Relaxed structures from a DFT study of Sn on Ga's site at the intrinsic stacking fault on (111) in GaSb (F-43m)

They can include metastable forms and reference structures, such as a clean host or a free molecule. Learned potentials proposed many of the starting structures, and made any amorphous part.

A guest at one site (Ga95Sb96Sn, charge +1), relaxed in r2SCAN:
192
Lattice="13.009 -7.5107 0 0 15.0215 0 0 0 28.3559" pbc="T T T"
Sb 6.503 -3.756 2.632
Sb 10.841 -3.756 2.635
Sb -0.001 -0.001 2.634
Sb 4.336 0 2.634
Sb 8.672 0 2.633
Sb 2.168 3.755 2.634
Sb 6.504 3.755 2.635
Sb 10.841 3.755 2.632
Sb -0.001 7.51 2.633
Sb 4.336 7.51 2.633
Sb 8.673 7.511 2.632
Sb 2.168 11.266 2.635
Ga 8.672 -5.007 3.511
Ga 2.168 -1.251 3.513
Ga 6.505 -1.252 3.512
Ga 10.84 -1.252 3.511
Ga 0.001 2.503 3.513
Ga 4.336 2.503 3.514
Ga 8.674 2.504 3.511
Ga 2.168 6.259 3.512
Ga 6.505 6.259 3.511
Ga 10.84 6.258 3.512
Ga 0 10.013 3.511
Ga 4.336 10.013 3.511
Sb 8.669 -5.006 6.166
Sb 13.007 -5.007 6.171
Sb 6.505 -1.253 6.168
Sb 10.837 -1.25 6.167
Sb 4.337 2.504 6.171
Sb 8.675 2.505 6.167
Sb 2.168 6.26 6.168
Sb 6.507 6.261 6.167
Sb 10.839 6.258 6.168
Sb -0.001 10.011 6.167
Sb 4.336 10.011 6.167
Sb 2.167 13.768 6.171
Ga 8.673 -2.504 7.049
Ga 13.006 -2.5 7.041
Ga 2.168 1.252 7.045
Ga 6.509 1.253 7.042
Ga 10.841 1.252 7.049
Ga 4.339 5.011 7.042
Ga 8.672 5.007 7.049
Ga 13.007 5.003 7.041
Ga 2.168 8.763 7.049
Ga 6.504 8.763 7.049
Ga 10.836 8.763 7.041
Ga 4.338 12.514 7.041
Sb 8.671 -2.503 9.706
Sb 12.998 -2.495 9.697
Sb 2.167 1.252 9.709
Sb 6.516 1.257 9.697
Sb 10.84 1.252 9.705
Sb 4.346 5.016 9.697
Sb 8.673 5.008 9.706
Sb 13.006 4.994 9.697
Sb 2.167 8.761 9.706
Sb 6.504 8.763 9.705
Sb 10.827 8.767 9.697
Sb 4.338 12.505 9.697
Ga 4.348 -0.006 10.545
Ga 2.168 3.769 10.545
Ga 12.997 7.504 10.544
Ga 6.508 -3.758 10.595
Ga 10.839 -3.754 10.59
Ga 8.677 -0.002 10.595
Ga 6.506 3.757 10.59
Ga 10.837 3.753 10.595
Ga -0.001 7.516 10.595
Ga 4.337 7.516 10.595
Ga 8.668 7.509 10.595
Ga 2.168 11.264 10.59
Sb 4.462 -0.073 13.225
Sb 2.167 3.902 13.225
Sb 12.883 7.438 13.224
Sb 10.832 -3.751 13.263
Sb 8.687 -0.005 13.267
Sb 13.006 0.016 13.267
Sb 10.828 3.745 13.267
Sb 6.511 3.759 13.263
Sb 4.339 7.527 13.267
Sb 8.657 7.505 13.267
Sb 2.167 11.257 13.263
Sb 6.516 11.256 13.267
Ga 8.668 -2.502 14.176
Ga 12.964 -2.472 14.187
Sn 2.167 1.252 14.172
Ga 6.553 1.273 14.187
Ga 10.84 1.252 14.176
Ga 4.379 5.04 14.187
Ga 8.674 5.008 14.176
Ga 13.002 4.953 14.187
Ga 2.167 8.759 14.176
Ga 6.504 8.763 14.176
Ga 10.791 8.784 14.186
Ga 4.341 12.463 14.188
Sb 10.83 -6.253 16.847
Sb 8.673 -2.503 16.841
Sb 13 -2.496 16.848
Sb 6.517 1.258 16.848
Sb 10.841 1.252 16.841
Sb 4.348 5.015 16.848
Sb 8.675 5.008 16.841
Sb 2.169 8.762 16.841
Sb 6.506 8.763 16.841
Sb 0 12.506 16.847
Sb 4.338 12.506 16.848
Sb 2.169 1.252 16.996
Ga 6.513 -3.759 17.737
Ga 10.837 -3.751 17.742
Ga 8.682 -0.003 17.738
Ga 6.512 3.76 17.742
Ga 10.835 3.752 17.737
Ga 0.001 7.52 17.738
Ga 4.338 7.52 17.738
Ga 8.667 7.508 17.737
Ga 2.17 11.26 17.742
Ga 4.383 -0.025 17.756
Ga 2.17 3.808 17.756
Ga 12.965 7.486 17.755
Sb 6.506 -3.757 20.386
Sb 10.839 -3.754 20.388
Sb 4.344 -0.004 20.401
Sb 8.675 0 20.386
Sb 2.169 3.764 20.401
Sb 6.507 3.757 20.389
Sb 10.84 3.754 20.386
Sb 0 7.512 20.386
Sb 4.338 7.512 20.386
Sb 8.671 7.51 20.386
Sb 13.003 7.507 20.401
Sb 2.168 11.263 20.389
Ga 13.006 -5.005 21.27
Ga 6.515 -1.257 21.277
Ga 10.842 -1.25 21.271
Ga 4.341 2.506 21.271
Ga 8.674 2.502 21.271
Ga 2.169 6.27 21.277
Ga 6.505 6.26 21.271
Ga 10.832 6.254 21.276
Ga -0.001 10.014 21.271
Ga 4.339 10.014 21.271
Ga 8.672 10.013 21.271
Ga 2.169 13.765 21.27
Sb 8.673 -5.008 23.922
Sb 2.168 -1.252 23.922
Sb 6.507 -1.254 23.926
Sb 10.841 -1.252 23.922
Sb 0 2.503 23.922
Sb 4.337 2.503 23.922
Sb 8.673 2.503 23.922
Sb 2.168 6.261 23.926
Sb 6.504 6.259 23.922
Sb 10.839 6.257 23.926
Sb 0 10.014 23.922
Sb 4.337 10.014 23.922
Ga 10.841 -6.259 24.803
Ga 4.337 -2.504 24.804
Ga 8.676 -2.505 24.805
Ga 2.169 1.252 24.803
Ga 6.506 1.251 24.804
Ga 10.841 1.251 24.803
Ga 0.001 5.007 24.803
Ga 4.337 5.008 24.804
Ga 8.671 5.006 24.805
Ga 2.169 8.765 24.805
Ga 6.505 8.762 24.803
Ga 0 12.517 24.803
Sb 10.841 -6.26 27.456
Sb 4.336 -2.504 27.456
Sb 8.674 -2.505 27.457
Sb 2.168 1.251 27.455
Sb 6.504 1.251 27.456
Sb 10.841 1.251 27.455
Sb 0 5.006 27.456
Sb 4.336 5.006 27.456
Sb 8.671 5.006 27.457
Sb 2.168 8.763 27.457
Sb 6.504 8.762 27.455
Sb 0 12.518 27.456
Ga 6.505 -3.756 28.335
Ga 10.842 -3.756 28.337
Ga 0 0 28.335
Ga 4.337 0 28.336
Ga 8.673 0 28.335
Ga 2.169 3.755 28.336
Ga 6.504 3.755 28.337
Ga 10.841 3.755 28.335
Ga 0 7.51 28.335
Ga 4.337 7.51 28.335
Ga 8.673 7.51 28.334
Ga 2.168 11.267 28.337

A guest at one site (Ga95Sb96Sn, charge +1), relaxed in r2SCAN:
192
Lattice="13.009 -7.5107 0 0 15.0215 0 0 0 28.3559" pbc="T T T"
Sb 6.501 -3.754 2.627
Sb 10.84 -3.754 2.629
Sb 0 0 2.63
Sb 4.338 0 2.629
Sb 8.673 0 2.631
Sb 2.17 3.756 2.629
Sb 6.508 3.757 2.627
Sb 10.84 3.753 2.629
Sb 0 7.506 2.627
Sb 4.336 7.51 2.631
Sb 8.671 7.51 2.629
Sb 2.169 11.264 2.629
Ga 8.669 -5.005 3.5
Ga 2.17 -1.253 3.503
Ga 6.506 -1.252 3.51
Ga 10.841 -1.252 3.51
Ga 0.001 2.505 3.503
Ga 4.341 2.505 3.5
Ga 8.673 2.503 3.51
Ga 2.169 6.259 3.51
Ga 6.504 6.259 3.51
Ga 10.84 6.258 3.503
Ga 0.001 10.01 3.5
Ga 4.337 10.014 3.51
Sb 8.66 -5.001 6.157
Sb 2.179 -1.258 6.163
Sb 6.507 -1.252 6.168
Sb 10.84 -1.252 6.168
Sb 0 2.514 6.163
Sb 4.35 2.51 6.158
Sb 8.673 2.501 6.168
Sb 2.171 6.259 6.168
Sb 6.503 6.259 6.168
Sb 10.832 6.252 6.163
Sb 0.001 9.998 6.157
Sb 4.337 10.012 6.168
Ga 10.835 -6.256 7.001
Ga 2.175 1.255 7.001
Ga 0.002 12.51 7
Ga 4.347 -2.509 7.051
Ga 8.675 -2.501 7.053
Ga 6.508 1.249 7.053
Ga 10.839 1.25 7.053
Ga 0.002 5.016 7.051
Ga 4.337 5.01 7.054
Ga 8.665 5.002 7.051
Ga 2.172 8.761 7.053
Ga 6.504 8.759 7.053
Sb 10.714 -6.187 9.664
Sb 4.345 -2.509 9.707
Sb 8.661 -2.495 9.709
Sb 10.839 1.234 9.709
Sb 2.297 1.324 9.664
Sb 6.521 1.257 9.709
Sb 0.001 5.015 9.707
Sb 4.35 5.016 9.709
Sb 8.666 5.002 9.707
Sb 2.172 8.745 9.709
Sb 6.49 8.768 9.709
Sb 0.001 12.369 9.663
Ga 6.509 -3.758 10.616
Ga 10.835 -3.703 10.625
Sn 0.002 -0.001 10.606
Ga 4.388 -0.022 10.625
Ga 8.674 -0.001 10.614
Ga 10.799 3.721 10.625
Ga 2.176 3.808 10.625
Ga 6.503 3.753 10.616
Ga 0.002 7.513 10.615
Ga 4.338 7.51 10.614
Ga 8.624 7.489 10.625
Ga 2.212 11.233 10.624
Sb 6.506 -3.757 13.281
Sb 10.84 -3.744 13.286
Sb 4.347 -0.006 13.286
Sb 8.673 -0.001 13.28
Sb 10.831 3.748 13.286
Sb 2.169 3.767 13.287
Sb 6.504 3.754 13.281
Sb 0 7.511 13.281
Sb 4.336 7.51 13.28
Sb 8.662 7.505 13.286
Sb 2.179 11.258 13.286
Sb 0 -0.001 13.429
Ga 10.797 -6.235 14.198
Ga 4.342 -2.508 14.186
Ga 8.666 -2.5 14.181
Ga 10.839 1.243 14.181
Ga 2.211 1.276 14.198
Ga 6.511 1.254 14.181
Ga -0.001 5.013 14.186
Ga 4.343 5.011 14.181
Ga 8.666 5.003 14.186
Ga 2.168 8.753 14.181
Ga 6.496 8.764 14.181
Ga 0 12.466 14.198
Sb 4.338 -2.504 16.848
Sb 8.672 -2.502 16.845
Sb 6.508 1.253 16.845
Sb 10.842 1.25 16.845
Sb 0.001 5.009 16.849
Sb 4.339 5.009 16.845
Sb 8.673 5.007 16.849
Sb 2.169 8.761 16.845
Sb 6.503 8.764 16.845
Sb 10.834 -6.254 16.859
Sb 2.177 1.257 16.859
Sb 0.001 12.51 16.859
Ga 6.507 -3.755 17.734
Ga 10.84 -3.747 17.738
Ga 0.001 0.001 17.73
Ga 4.346 -0.001 17.738
Ga 8.674 0.001 17.733
Ga 2.172 3.764 17.738
Ga 6.505 3.756 17.735
Ga 10.837 3.751 17.738
Ga 0.002 7.513 17.734
Ga 4.338 7.512 17.733
Ga 8.667 7.51 17.738
Ga 2.175 11.262 17.738
Sb 6.504 -3.755 20.383
Sb 10.84 -3.753 20.386
Sb 0 0 20.38
Sb 4.338 0 20.386
Sb 8.672 0 20.382
Sb 2.168 3.757 20.386
Sb 6.504 3.756 20.383
Sb 10.839 3.754 20.386
Sb 0 7.512 20.383
Sb 4.336 7.511 20.382
Sb 8.67 7.511 20.386
Sb 2.169 11.265 20.386
Ga 8.672 -5.006 21.265
Ga 2.169 -1.251 21.263
Ga 6.506 -1.252 21.265
Ga 10.841 -1.249 21.265
Ga 0 2.505 21.263
Ga 4.337 2.505 21.266
Ga 8.671 2.503 21.265
Ga 2.168 6.262 21.265
Ga 6.503 6.259 21.265
Ga 10.84 6.259 21.263
Ga 0 10.015 21.265
Ga 4.338 10.014 21.265
Sb 8.672 -5.007 23.918
Sb 2.167 -1.251 23.916
Sb 6.505 -1.252 23.917
Sb 10.84 -1.251 23.917
Sb -0.001 2.503 23.916
Sb 4.336 2.504 23.918
Sb 8.672 2.504 23.917
Sb 2.168 6.26 23.917
Sb 6.503 6.259 23.917
Sb 10.841 6.26 23.916
Sb -0.001 10.015 23.918
Sb 4.336 10.015 23.917
Ga 10.841 -6.258 24.797
Ga 4.336 -2.503 24.795
Ga 8.673 -2.503 24.797
Ga 2.168 1.252 24.797
Ga 6.504 1.252 24.797
Ga 10.84 1.253 24.797
Ga 0 5.007 24.795
Ga 4.336 5.008 24.797
Ga 8.673 5.008 24.795
Ga 2.168 8.764 24.797
Ga 6.504 8.763 24.797
Ga 0 12.519 24.796
Sb 4.335 -2.503 27.449
Sb 0 5.006 27.449
Sb 8.673 5.008 27.449
Sb 10.84 -6.259 27.451
Sb 8.672 -2.503 27.451
Sb 2.168 1.252 27.451
Sb 6.504 1.252 27.451
Sb 10.84 1.252 27.451
Sb 4.336 5.008 27.451
Sb 2.168 8.762 27.451
Sb 6.504 8.763 27.451
Sb 0 12.518 27.451
Ga 6.503 -3.754 28.327
Ga 10.841 -3.755 28.329
Ga 0 0 28.329
Ga 4.337 0 28.329
Ga 8.673 0 28.331
Ga 2.168 3.756 28.329
Ga 6.506 3.756 28.328
Ga 10.841 3.756 28.329
Ga 0 7.51 28.327
Ga 4.336 7.511 28.331
Ga 8.672 7.511 28.329
Ga 2.169 11.267 28.329

A guest at one site (Ga95Sb96Sn, charge +1), relaxed in r2SCAN:
192
Lattice="13.009 -7.5107 0 0 15.0215 0 0 0 28.3559" pbc="T T T"
Sb 6.506 -3.756 2.64
Sb 10.841 -3.755 2.64
Sb 0 0 2.639
Sb 4.336 0 2.64
Sb 8.672 0 2.637
Sb 2.168 3.755 2.64
Sb 6.503 3.755 2.641
Sb 10.841 3.756 2.64
Sb 0 7.513 2.641
Sb 4.336 7.511 2.637
Sb 8.673 7.511 2.64
Sb 2.168 11.266 2.64
Ga 8.674 -5.007 3.521
Ga 2.168 -1.251 3.519
Ga 6.505 -1.251 3.518
Ga 10.841 -1.251 3.518
Ga 0 2.504 3.52
Ga 4.335 2.503 3.521
Ga 8.673 2.504 3.518
Ga 2.169 6.26 3.518
Ga 6.504 6.259 3.518
Ga 10.841 6.259 3.52
Ga 0 10.016 3.521
Ga 4.337 10.014 3.518
Sb 8.673 -5.007 6.175
Sb 2.168 -1.252 6.174
Sb 6.505 -1.251 6.172
Sb 10.84 -1.252 6.172
Sb 0 2.504 6.174
Sb 4.336 2.503 6.175
Sb 8.673 2.503 6.172
Sb 2.169 6.259 6.172
Sb 6.504 6.259 6.172
Sb 10.84 6.259 6.174
Sb 0 10.015 6.175
Sb 4.336 10.014 6.172
Ga 4.338 -2.504 7.049
Ga 0 5.009 7.049
Ga 8.672 5.007 7.05
Ga 10.842 -6.259 7.054
Ga 8.672 -2.503 7.051
Ga 2.168 1.252 7.054
Ga 6.506 1.252 7.051
Ga 10.841 1.251 7.051
Ga 4.337 5.008 7.051
Ga 2.169 8.762 7.051
Ga 6.504 8.763 7.051
Ga 0 12.519 7.054
Sb 10.839 -6.259 9.71
Sb 4.339 -2.506 9.703
Sb 8.671 -2.502 9.705
Sb 10.84 1.249 9.705
Sb 2.17 1.252 9.71
Sb 6.507 1.252 9.705
Sb 0 5.01 9.703
Sb 4.338 5.008 9.705
Sb 8.67 5.005 9.703
Sb 2.168 8.759 9.705
Sb 6.502 8.763 9.705
Sb 0 12.516 9.709
Ga 6.506 -3.756 10.591
Ga 10.841 -3.751 10.583
Ga 0 0 10.587
Ga 4.341 -0.002 10.583
Ga 8.673 0 10.591
Ga 2.169 3.76 10.583
Ga 6.504 3.754 10.591
Ga 10.838 3.752 10.583
Ga 0 7.512 10.591
Ga 4.337 7.51 10.591
Ga 8.669 7.509 10.583
Ga 2.172 11.263 10.583
Sb 6.506 -3.757 13.264
Sb 10.839 -3.743 13.256
Sb 0 -0.001 13.269
Sb 4.349 -0.006 13.255
Sb 8.673 -0.001 13.264
Sb 10.83 3.746 13.256
Sb 2.17 3.768 13.256
Sb 6.503 3.754 13.264
Sb 0 7.511 13.264
Sb 4.337 7.51 13.264
Sb 8.66 7.505 13.256
Sb 2.179 11.257 13.255
Ga 10.828 -6.253 14.107
Ga 2.18 1.257 14.107
Ga 0 12.502 14.107
Ga 8.668 -2.502 14.157
Ga 10.84 1.246 14.158
Ga 6.508 1.252 14.157
Ga -0.001 5.008 14.153
Ga 4.339 5.009 14.157
Ga 8.67 5.005 14.153
Ga 2.168 8.756 14.157
Ga 6.5 8.763 14.158
Ga 4.338 12.515 14.152
Sb 10.717 -6.186 16.785
Sb 4.347 -2.509 16.824
Sb 8.663 -2.494 16.829
Sb 10.839 1.237 16.829
Sb 2.295 1.324 16.784
Sb 6.52 1.256 16.829
Sb 0.002 5.017 16.824
Sb 4.349 5.017 16.829
Sb 8.665 5.002 16.824
Sb 2.173 8.748 16.829
Sb 6.491 8.767 16.829
Sb 0.002 12.372 16.784
Ga 6.511 -3.758 17.732
Ga 10.839 -3.701 17.744
Sn 0.002 0 17.729
Ga 4.387 -0.023 17.743
Ga 8.675 0 17.733
Ga 10.799 3.725 17.743
Ga 2.174 3.809 17.743
Ga 6.502 3.753 17.733
Ga 0.002 7.516 17.732
Ga 4.338 7.511 17.733
Ga 8.626 7.488 17.743
Ga 2.215 11.235 17.743
Sb 6.503 -3.755 20.381
Sb 10.832 -3.749 20.389
Sb 4.348 0.004 20.389
Sb 8.673 0 20.383
Sb 10.84 3.743 20.389
Sb 2.178 3.762 20.389
Sb 6.507 3.756 20.382
Sb 0.001 7.508 20.381
Sb 4.337 7.51 20.383
Sb 8.662 7.515 20.389
Sb 2.17 11.254 20.389
Sb 0 -0.001 20.539
Ga 8.666 -5.003 21.276
Ga 2.215 -1.278 21.296
Ga 6.513 -1.256 21.275
Ga 10.842 -1.244 21.275
Ga 4.344 2.508 21.276
Ga 8.667 2.499 21.275
Ga 0.001 2.556 21.296
Ga 10.796 6.233 21.296
Ga 2.17 6.267 21.275
Ga 6.498 6.255 21.275
Ga 0.001 10.006 21.276
Ga 4.344 10.01 21.275
Sb 8.671 -5.006 23.926
Sb 2.175 -1.256 23.942
Sb 6.506 -1.252 23.926
Sb 10.841 -1.25 23.926
Sb 0 2.512 23.943
Sb 4.339 2.505 23.926
Sb 8.672 2.502 23.926
Sb 2.169 6.26 23.926
Sb 6.503 6.259 23.926
Sb 10.834 6.255 23.943
Sb 0 10.012 23.925
Sb 4.338 10.013 23.925
Ga 10.837 -6.256 24.811
Ga 4.347 -2.509 24.818
Ga 8.674 -2.502 24.81
Ga 2.173 1.254 24.812
Ga 6.506 1.251 24.81
Ga 10.84 1.252 24.81
Ga 0.001 5.018 24.818
Ga 4.336 5.008 24.81
Ga 8.664 5.002 24.818
Ga 2.17 8.763 24.81
Ga 6.505 8.762 24.81
Ga 0.001 12.513 24.811
Sb 10.84 -6.258 27.462
Sb 4.339 -2.505 27.466
Sb 8.673 -2.503 27.461
Sb 2.169 1.252 27.462
Sb 6.504 1.252 27.461
Sb 10.841 1.252 27.461
Sb 0 5.01 27.467
Sb 4.336 5.007 27.461
Sb 8.67 5.006 27.467
Sb 2.168 8.763 27.461
Sb 6.505 8.762 27.461
Sb 0 12.518 27.462
Ga 6.508 -3.756 28.345
Ga 10.841 -3.754 28.343
Ga 0 0 28.342
Ga 4.337 0 28.343
Ga 8.673 0 28.341
Ga 2.169 3.756 28.344
Ga 6.502 3.754 28.345
Ga 10.841 3.755 28.343
Ga 0 7.514 28.345
Ga 4.337 7.511 28.341
Ga 8.672 7.511 28.344
Ga 2.169 11.266 28.343

A guest at one site (Ga95Sb96Sn, charge +1), relaxed in r2SCAN:
192
Lattice="13.009 -7.5107 0 0 15.0215 0 0 0 28.3559" pbc="T T T"
Ga 6.512 -3.76 -0.002
Ga 10.835 -3.752 -0.001
Ga 4.382 -0.026 0.019
Ga 8.681 -0.004 -0.002
Ga 2.169 3.807 0.018
Ga 6.513 3.759 0
Ga 10.835 3.75 -0.002
Ga 0 7.518 -0.002
Ga 4.338 7.518 -0.002
Ga 8.667 7.507 -0.002
Ga 12.965 7.484 0.018
Ga 2.169 11.258 -0.001
Sb 6.506 -3.757 2.648
Sb 10.839 -3.754 2.648
Sb 8.675 0 2.648
Sb 6.507 3.757 2.649
Sb 10.84 3.754 2.648
Sb 0 7.512 2.648
Sb 4.337 7.512 2.648
Sb 8.672 7.511 2.648
Sb 2.169 11.264 2.649
Sb 4.344 -0.004 2.665
Sb 2.169 3.763 2.665
Sb 13.003 7.507 2.665
Ga 8.673 -5.008 3.533
Ga 13.006 -5.004 3.534
Ga 6.515 -1.257 3.54
Ga 10.842 -1.251 3.533
Ga 4.342 2.506 3.535
Ga 8.674 2.503 3.533
Ga 2.169 6.27 3.54
Ga 6.505 6.26 3.533
Ga 10.833 6.254 3.54
Ga 0 10.015 3.533
Ga 4.339 10.015 3.533
Ga 2.169 13.765 3.534
Sb 8.673 -5.007 6.184
Sb 2.168 -1.252 6.186
Sb 6.507 -1.253 6.19
Sb 10.841 -1.251 6.184
Sb 0 2.504 6.185
Sb 4.337 2.504 6.186
Sb 8.673 2.504 6.184
Sb 2.168 6.262 6.189
Sb 6.504 6.259 6.184
Sb 10.839 6.258 6.189
Sb 0 10.015 6.184
Sb 4.337 10.015 6.184
Ga 10.841 -6.258 7.066
Ga 4.337 -2.504 7.066
Ga 8.676 -2.504 7.068
Ga 2.169 1.253 7.065
Ga 6.506 1.252 7.066
Ga 10.841 1.252 7.065
Ga 0 5.009 7.066
Ga 4.337 5.009 7.066
Ga 8.671 5.006 7.068
Ga 2.169 8.766 7.068
Ga 6.505 8.763 7.065
Ga 0 12.518 7.066
Sb 10.841 -6.258 9.717
Sb 4.336 -2.503 9.717
Sb 8.673 -2.504 9.718
Sb 2.168 1.252 9.716
Sb 6.504 1.253 9.717
Sb 10.84 1.252 9.715
Sb 0 5.008 9.717
Sb 4.336 5.008 9.717
Sb 8.672 5.007 9.718
Sb 2.168 8.764 9.718
Sb 6.504 8.763 9.715
Sb 0 12.518 9.717
Ga 6.505 -3.755 10.6
Ga 10.842 -3.755 10.602
Ga 0 0.001 10.6
Ga 4.337 0.001 10.601
Ga 8.673 0.001 10.6
Ga 2.168 3.756 10.6
Ga 6.504 3.756 10.602
Ga 10.841 3.756 10.6
Ga 0 7.512 10.6
Ga 4.337 7.512 10.6
Ga 8.673 7.512 10.6
Ga 2.168 11.267 10.602
Sb 6.503 -3.756 13.269
Sb 10.84 -3.755 13.27
Sb -0.001 0 13.27
Sb 4.336 0 13.27
Sb 8.672 0.001 13.269
Sb 13.008 0 13.269
Sb 2.168 3.756 13.27
Sb 6.504 3.756 13.271
Sb 10.84 3.755 13.269
Sb 4.336 7.511 13.269
Sb 8.672 7.511 13.269
Sb 2.167 11.266 13.271
Ga 4.335 -2.504 14.156
Ga 8.67 -2.503 14.155
Ga 13.008 -2.503 14.156
Ga 2.167 1.251 14.156
Ga 6.503 1.251 14.156
Ga 10.839 1.252 14.157
Ga 4.335 5.007 14.156
Ga 8.672 5.008 14.155
Ga 13.007 5.007 14.156
Ga 2.167 8.761 14.155
Ga 6.503 8.762 14.157
Ga 10.839 8.762 14.156
Sb 10.84 -6.259 16.826
Sb 4.338 -2.505 16.826
Sb 8.67 -2.501 16.824
Sb 2.169 1.252 16.827
Sb 6.507 1.252 16.826
Sb 10.842 1.252 16.827
Sb 0 5.009 16.826
Sb 4.339 5.009 16.826
Sb 8.677 5.009 16.824
Sb 2.169 8.759 16.824
Sb 6.505 8.763 16.827
Sb 0 12.516 16.826
Ga 6.506 -3.756 17.711
Ga 10.838 -3.753 17.701
Ga 0 0 17.704
Ga 4.339 0 17.704
Ga 8.675 0.001 17.711
Ga 2.17 3.757 17.703
Ga 6.51 3.758 17.701
Ga 10.842 3.755 17.711
Ga 0.001 7.512 17.711
Ga 4.338 7.512 17.711
Ga 8.673 7.511 17.711
Ga 2.17 11.262 17.701
Sb 10.828 -3.748 20.355
Sb 4.347 -0.006 20.361
Sb 8.675 0 20.366
Sb 2.168 3.766 20.361
Sb 6.518 3.762 20.355
Sb 10.84 3.752 20.366
Sb -0.001 7.512 20.366
Sb 4.338 7.512 20.366
Sb 8.671 7.51 20.366
Sb 13 7.504 20.361
Sb 2.168 11.25 20.355
Sb 6.506 11.263 20.366
Ga 13.003 -5.004 21.197
Ga 6.514 -1.257 21.248
Ga 4.343 2.507 21.198
Ga 2.169 6.269 21.248
Ga 10.833 6.253 21.248
Ga 2.169 13.762 21.198
Ga 10.843 -1.249 21.251
Ga 8.675 2.5 21.251
Ga 13.006 2.502 21.251
Ga 6.504 6.262 21.251
Ga 4.34 10.014 21.251
Ga 8.672 10.011 21.251
Sb 12.884 -4.936 23.861
Sb 6.514 -1.258 23.906
Sb 10.83 -1.243 23.908
Sb 8.688 2.508 23.909
Sb 13.007 2.487 23.908
Sb 4.463 2.576 23.861
Sb 2.169 6.269 23.905
Sb 6.517 6.268 23.908
Sb 10.833 6.253 23.905
Sb 4.34 9.998 23.908
Sb 8.658 10.018 23.908
Sb 2.168 13.622 23.861
Ga 8.678 -2.507 24.81
Ga 13.005 -2.451 24.818
Ga 6.554 1.229 24.819
Sn 2.169 1.251 24.803
Ga 10.842 1.251 24.809
Ga 8.67 5.004 24.81
Ga 12.966 4.975 24.819
Ga 4.343 5.06 24.819
Ga 10.793 8.74 24.819
Ga 2.169 8.767 24.81
Ga 6.506 8.762 24.809
Ga 4.381 12.486 24.82
Sb 10.831 -6.255 27.467
Sb 8.672 -2.503 27.46
Sb 13 -2.498 27.466
Sb 6.515 1.256 27.467
Sb 10.841 1.251 27.461
Sb 4.347 5.013 27.467
Sb 8.675 5.008 27.461
Sb 2.169 8.76 27.46
Sb 6.505 8.762 27.461
Sb 0 12.506 27.467
Sb 4.338 12.506 27.467
Sb 2.169 1.251 27.615
